Relaxed structures: In0.4375Ga0.5625As/In0.6875Al0.125Ga0.1875As0.3125P0.6875 on In0.75Al0.25As(001)

Each layer is strained to the substrate's lattice, and an alloy is one quasirandom cell.

Bulk In0.6875Al0.125Ga0.1875As0.3125P0.6875, strained in its (001) plane (2 Al, 5 As, 3 Ga, 11 In and 11 P atoms), relaxed in r2SCAN+rVV10:
32
Lattice="8.4584 0 0 0 8.4584 0 0 0 11.2416" pbc="T T T"
In 0.091 0 0.629
In 4.156 0.051 0.664
In 0.042 4.228 0.655
In 4.195 4.181 0.688
P 6.349 4.212 2.046
As 6.346 0.012 2.079
As 2.132 0.012 2.321
As 2.114 4.213 2.28
In 6.271 6.283 3.533
Al 2.128 2.137 3.644
In 6.326 2.171 3.578
Ga 2.175 6.317 3.601
P 0.098 2.125 4.889
As 0.087 6.34 4.895
P 4.122 2.223 4.985
P 4.123 6.234 4.993
In 4.16 0.002 6.341
In 0.067 0.05 6.361
In 0.064 4.186 6.373
Al 4.158 4.223 6.351
P 6.237 4.217 7.585
P 6.342 0.015 7.669
P 2.211 4.217 7.803
P 2.115 0.012 7.89
In 6.372 6.326 9.039
Ga 2.134 2.137 9.114
In 6.322 2.135 9.082
Ga 2.093 6.321 9.075
P 0.107 2.132 10.412
P 4.121 2.122 10.435
P 0.108 6.325 10.412
As 4.133 6.34 10.445

A superlattice of the two layers (3 Al, 33 As, 18 Ga, 27 In and 15 P atoms), relaxed in r2SCAN:
96
Lattice="8.4584 0 0 0 8.4584 0 0 0 33.97" pbc="T T T"
Ga 4.203 4.239 0.714
In 8.453 0.021 0.777
In 0.005 4.209 0.793
Ga 4.215 8.442 0.756
As 6.233 0.009 2.211
As 6.209 4.221 2.171
As 2.233 4.305 2.173
As 2.209 8.376 2.194
Ga 6.283 6.323 3.525
In 2.172 2.125 3.63
Ga 6.264 2.137 3.558
Ga 2.171 6.325 3.559
As 8.445 6.257 4.811
As 8.325 2.208 4.93
As 4.239 6.344 4.955
As 4.349 2.111 5.094
Ga 4.263 4.269 6.339
Ga 8.406 4.27 6.301
In 8.411 8.424 6.329
Ga 4.271 8.416 6.352
As 2.114 4.231 7.595
As 2.219 0.002 7.688
As 6.327 4.337 7.724
As 6.233 8.352 7.818
In 2.184 2.144 9.199
In 6.287 2.139 9.21
In 2.175 6.319 9.192
Ga 6.287 6.32 9.2
As 8.353 6.341 10.515
As 0.008 2.115 10.641
As 4.342 6.318 10.735
As 4.235 2.131 10.857
In 8.414 4.272 12.106
Ga 4.271 8.417 12.133
In 8.419 8.413 12.101
Ga 4.277 4.264 12.166
As 2.197 4.347 13.489
As 2.205 8.339 13.485
As 6.265 4.231 13.64
As 6.257 8.454 13.616
In 2.133 2.117 14.89
Ga 2.153 6.339 14.925
Ga 6.311 2.105 14.972
Ga 6.311 6.351 14.972
As 8.379 2.106 16.329
As 4.214 6.34 16.312
As 0.019 6.351 16.252
As 4.298 2.118 16.364
In 4.246 4.239 17.882
In 8.443 4.253 17.854
In 0.031 8.435 17.876
In 4.202 8.447 17.863
P 6.345 4.241 19.306
As 2.115 4.219 19.422
As 6.328 8.446 19.358
As 2.139 0.007 19.484
Al 2.135 2.142 20.808
In 6.315 2.177 20.795
Ga 2.175 6.313 20.78
In 6.271 6.28 20.81
P 0.111 2.126 22.068
As 0.11 6.34 22.108
P 4.106 2.227 22.183
P 4.099 6.233 22.209
In 4.152 0.008 23.543
In 0.079 0.059 23.555
In 0.075 4.178 23.565
Al 4.149 4.22 23.551
P 6.241 4.216 24.769
P 6.348 0.016 24.859
P 2.212 4.214 24.999
P 2.114 0.016 25.094
In 6.377 6.322 26.231
Ga 2.137 2.144 26.305
In 6.331 2.139 26.272
Ga 2.093 6.316 26.265
P 0.118 2.146 27.605
P 4.123 2.128 27.613
P 0.116 6.313 27.609
As 4.133 6.334 27.632
In 0.108 0.004 29.037
In 4.151 0.057 29.074
In 0.064 4.226 29.119
In 4.194 4.176 29.117
As 6.355 0.027 30.452
P 6.343 4.199 30.476
As 2.134 0.02 30.739
As 2.147 4.211 30.756
In 6.263 6.309 31.896
In 6.32 2.145 31.993
Ga 2.199 6.347 32.042
Al 2.143 2.112 32.103
P 0.085 2.12 33.313
As 0.059 6.338 33.261
P 4.149 2.108 33.45
P 4.172 6.346 33.418
